Relaxed structures: Aea2 Si2CN4(100) on Pbcn MgNb2O6(010)

2 cells of Si2CN4(100) on 1 of MgNb2O6(010), with [001] along [001]; the film is strained by +3.7% and +1.6% in the plane and −1.4% along its normal. The learned potential PET-MAD placed the film on the substrate, for up to three pairs of terminations. DFT then relaxed up to 6 Å on each side of the interface, with the rest of the substrate held and the rest of the film rigid, and the same atoms of each slab alone.

The interface (14 C, 14 Mg, 56 N, 28 Nb, 84 O and 28 Si atoms), relaxed in r2SCAN+rVV10:
224
Lattice="5.0143 0 0 0 14.1566 0 0 0 51.2" pbc="T T F"
O 0.018 1.332 6.843
O 2.479 12.821 6.845
O 2.7 3.507 6.983
O 4.681 5.862 7.01
O 2.834 8.294 7.005
O 4.818 10.651 6.986
Mg 1.251 7.076 7.514
Nb 1.281 2.305 7.652
Nb 1.22 11.848 7.659
Nb 3.724 4.78 8.072
Nb 3.792 9.37 8.07
Mg 3.756 14.154 8.085
O 2.195 1.081 8.619
O 0.283 3.611 8.601
O 2.144 5.727 8.595
O 0.36 8.429 8.593
O 2.223 10.541 8.602
O 0.307 13.076 8.625
O 4.62 1.171 9.812
O 4.645 5.752 9.772
O 2.875 8.401 9.768
O 2.895 12.981 9.808
O 2.84 3.604 9.87
O 4.681 10.553 9.871
Mg 1.252 0 10.147
Nb 1.215 4.846 10.28
Nb 1.291 9.312 10.278
Nb 3.757 2.258 10.964
Nb 3.764 11.9 10.963
Mg 3.76 7.078 11.082
O 2.158 1.335 11.446
O 0.381 3.473 11.358
O 2.065 5.968 11.401
O 0.443 8.188 11.4
O 2.128 10.684 11.356
O 0.349 12.822 11.448
O 4.654 1.344 12.633
O 2.867 12.812 12.633
O 2.911 3.456 12.735
O 4.572 5.958 12.678
O 2.949 8.199 12.678
O 4.611 10.701 12.735
Mg 1.254 7.078 12.971
Nb 1.264 2.256 13.081
Nb 1.244 11.901 13.081
Nb 3.771 4.822 13.827
Nb 3.751 9.334 13.827
Mg 3.761 0 13.938
O 2.065 1.121 14.231
O 0.403 3.622 14.173
O 2.104 10.534 14.173
O 0.442 13.036 14.231
O 2.147 5.734 14.276
O 0.36 8.423 14.276
O 4.572 1.121 15.52
O 4.654 5.734 15.475
O 2.867 8.423 15.475
O 2.949 13.036 15.52
O 2.911 3.622 15.577
O 4.611 10.534 15.577
Mg 1.254 0 15.813
Nb 1.264 4.822 15.924
Nb 1.244 9.334 15.924
Nb 3.771 2.256 16.669
Nb 3.751 11.901 16.669
Mg 3.761 7.078 16.78
O 0.403 3.456 17.015
O 2.104 10.701 17.015
O 2.147 1.344 17.118
O 2.065 5.958 17.073
O 0.442 8.199 17.073
O 0.36 12.812 17.118
O 4.654 1.344 18.317
O 2.867 12.812 18.317
O 2.911 3.456 18.419
O 4.572 5.958 18.362
O 2.949 8.199 18.362
O 4.611 10.701 18.419
Mg 1.254 7.078 18.655
Nb 1.264 2.256 18.766
Nb 1.244 11.901 18.766
Nb 3.771 4.822 19.511
Nb 3.751 9.334 19.511
Mg 3.761 0 19.622
O 2.065 1.121 19.915
O 0.403 3.622 19.858
O 2.104 10.534 19.858
O 0.442 13.036 19.915
O 2.147 5.734 19.96
O 0.36 8.423 19.96
O 4.644 5.733 21.137
O 2.815 8.409 21.112
O 4.586 1.13 21.172
O 2.894 3.61 21.245
O 2.982 13.047 21.22
O 4.686 10.578 21.26
Mg 1.27 14.138 21.508
Nb 1.246 4.796 21.586
Nb 1.271 9.375 21.681
Nb 3.767 2.241 22.316
Mg 3.696 7.028 22.377
Nb 3.878 11.978 22.369
O 0.36 3.447 22.674
O 2.254 10.645 22.717
O 2.152 1.323 22.799
O 2.024 5.901 22.757
O 0.206 8.391 22.877
O 0.365 12.923 22.881
O 2.736 8.096 23.803
O 4.623 1.341 23.973
O 4.599 5.971 23.965
O 2.792 12.799 24.011
O 2.844 3.465 24.099
O 4.885 10.795 24.073
Nb 1.262 2.232 24.439
Mg 1.186 7.07 24.411
Nb 3.888 9.244 24.633
Nb 1.432 11.809 24.819
Mg 3.607 0.082 25.095
Nb 3.892 4.752 25.072
O 0.323 3.55 25.447
O 2.439 10.322 25.403
O 2.088 1.184 25.62
O 4.993 8.305 25.649
O 2.179 5.822 25.678
O 4.891 12.894 25.652
N 1.893 12.417 26.866
N 4.171 5.283 27.017
Si 0.336 13.061 27.221
Si 2.627 6.004 27.254
N 4.979 0.544 27.534
N 2.568 7.635 27.678
C 5.008 1.704 27.906
C 2.572 8.812 27.949
N 2.561 9.981 28.239
Si 2.714 11.684 28.189
N 4.963 2.85 28.263
Si 0.071 4.573 28.267
N 4.407 12.085 28.311
N 1.738 5.026 28.369
N 1.861 12.275 29.613
N 4.281 5.151 29.693
Si 2.588 4.761 29.879
Si 0.176 11.837 29.85
N 2.429 0.732 30.442
C 2.442 1.938 30.403
N 2.402 3.144 30.369
N 4.896 7.811 30.424
C 4.993 9.015 30.387
N 0.029 10.222 30.361
Si 0.099 6.168 30.828
Si 2.646 13.242 30.823
N 1.8 5.812 31.003
N 4.351 12.874 30.98
N 4.327 5.81 32.326
N 1.82 12.889 32.326
Si 2.624 6.203 32.486
Si 0.117 13.281 32.486
N 4.923 0.79 32.814
N 2.416 7.868 32.814
C 4.954 1.977 33.017
C 2.447 9.055 33.017
N 4.919 3.167 33.201
N 2.412 10.245 33.201
Si 0.12 4.832 33.519
Si 2.627 11.91 33.519
N 1.825 5.216 33.677
N 4.332 12.294 33.677
N 4.331 5.221 35.012
N 1.824 12.3 35.012
Si 2.627 4.831 35.173
Si 0.12 11.909 35.173
N 2.406 3.165 35.496
N 4.913 10.243 35.496
C 2.428 1.977 35.69
C 4.935 9.055 35.69
N 2.41 0.792 35.886
N 4.917 7.87 35.886
Si 0.117 6.204 36.206
Si 2.624 13.282 36.206
N 1.821 5.812 36.366
N 4.329 12.89 36.366
N 4.327 5.81 37.698
N 1.82 12.889 37.698
Si 2.624 6.203 37.859
Si 0.117 13.281 37.859
N 4.923 0.79 38.187
N 2.416 7.868 38.187
C 4.954 1.977 38.389
C 2.447 9.055 38.389
N 4.919 3.167 38.573
N 2.412 10.245 38.573
Si 0.12 4.832 38.891
Si 2.627 11.91 38.891
N 1.825 5.216 39.05
N 4.332 12.294 39.05
N 4.323 5.241 40.378
N 1.816 12.319 40.378
Si 2.628 4.835 40.543
Si 0.12 11.913 40.543
N 2.438 3.165 40.905
N 4.945 10.243 40.905
C 2.456 1.977 41.122
C 4.963 9.055 41.122
N 2.425 0.789 41.352
N 4.933 7.867 41.352
Si 0.117 6.191 41.599
Si 2.624 13.27 41.599
N 1.821 5.799 41.737
N 4.328 12.877 41.737
N 4.323 5.639 43.076
N 1.816 12.717 43.076
Si 2.606 5.955 43.326
Si 0.098 13.034 43.326
N 0.011 0.565 43.734
N 2.518 7.644 43.734
C 4.932 1.75 43.804
Si 0.348 4.511 43.848
C 2.425 8.829 43.804
Si 2.855 11.589 43.848
N 4.742 2.963 43.862
N 2.235 10.041 43.862
N 1.822 4.914 44.367
N 4.329 11.992 44.367

The strained slab of Aea2 Si2CN4(100) alone (14 C, 56 N and 28 Si atoms), relaxed in r2SCAN+rVV10:
98
Lattice="5.0143 0 0 0 14.1566 0 0 0 30.72" pbc="T T F"
N 4.321 6.072 6.669
N 1.814 13.15 6.669
N 4.769 0.978 7.127
N 2.262 8.056 7.128
C 4.927 2.189 7.222
Si 2.852 6.505 7.176
C 2.42 9.268 7.223
Si 0.344 13.583 7.176
N 0.006 3.376 7.314
N 2.513 10.454 7.314
Si 0.097 5.058 7.726
Si 2.605 12.136 7.726
N 1.816 5.389 7.977
N 4.323 12.468 7.977
N 4.327 5.22 9.312
N 1.82 12.298 9.312
Si 2.625 4.826 9.448
Si 0.118 11.905 9.448
N 2.411 3.152 9.696
N 4.918 10.23 9.696
C 2.448 1.963 9.931
C 4.956 9.041 9.931
N 2.439 0.774 10.157
N 4.946 7.852 10.157
Si 0.119 6.18 10.508
Si 2.626 13.258 10.508
N 1.817 5.776 10.672
N 4.324 12.854 10.672
N 4.329 5.787 11.998
N 1.822 12.865 11.998
Si 2.625 6.179 12.159
Si 0.118 13.258 12.159
N 4.925 0.766 12.486
N 2.418 7.845 12.486
C 4.955 1.953 12.689
C 2.448 9.032 12.689
N 4.92 3.143 12.873
N 2.413 10.221 12.873
Si 0.121 4.808 13.191
Si 2.628 11.887 13.191
N 1.827 5.192 13.35
N 4.334 12.271 13.35
N 4.333 5.198 14.684
N 1.825 12.276 14.684
Si 2.628 4.807 14.845
Si 0.121 11.886 14.845
N 2.408 3.141 15.168
N 4.915 10.22 15.168
C 2.429 1.953 15.362
C 4.936 9.031 15.362
N 2.411 0.768 15.558
N 4.918 7.847 15.558
Si 0.119 6.181 15.878
Si 2.626 13.259 15.878
N 1.823 5.788 16.039
N 4.33 12.867 16.039
N 4.329 5.787 17.371
N 1.822 12.865 17.371
Si 2.625 6.179 17.531
Si 0.118 13.258 17.531
N 4.925 0.766 17.859
N 2.418 7.845 17.859
C 4.955 1.953 18.062
C 2.448 9.032 18.062
N 4.92 3.143 18.246
N 2.413 10.221 18.246
Si 0.121 4.808 18.564
Si 2.628 11.887 18.564
N 1.827 5.192 18.722
N 4.334 12.271 18.722
N 4.325 5.217 20.05
N 1.818 12.295 20.05
Si 2.629 4.811 20.215
Si 0.122 11.89 20.215
N 2.439 3.141 20.578
N 4.947 10.22 20.578
C 2.457 1.953 20.794
C 4.964 9.031 20.794
N 2.427 0.765 21.024
N 4.934 7.843 21.024
Si 0.118 6.168 21.271
Si 2.626 13.246 21.271
N 1.822 5.775 21.409
N 4.329 12.854 21.409
N 4.324 5.615 22.749
N 1.817 12.693 22.749
Si 2.607 5.932 22.999
Si 0.1 13.01 22.999
N 0.013 0.542 23.407
N 2.52 7.62 23.407
C 4.933 1.727 23.476
N 4.744 2.939 23.534
Si 0.35 4.487 23.52
C 2.426 8.805 23.476
N 2.237 10.017 23.534
Si 2.857 11.566 23.52
N 1.823 4.89 24.04
N 4.331 11.968 24.04
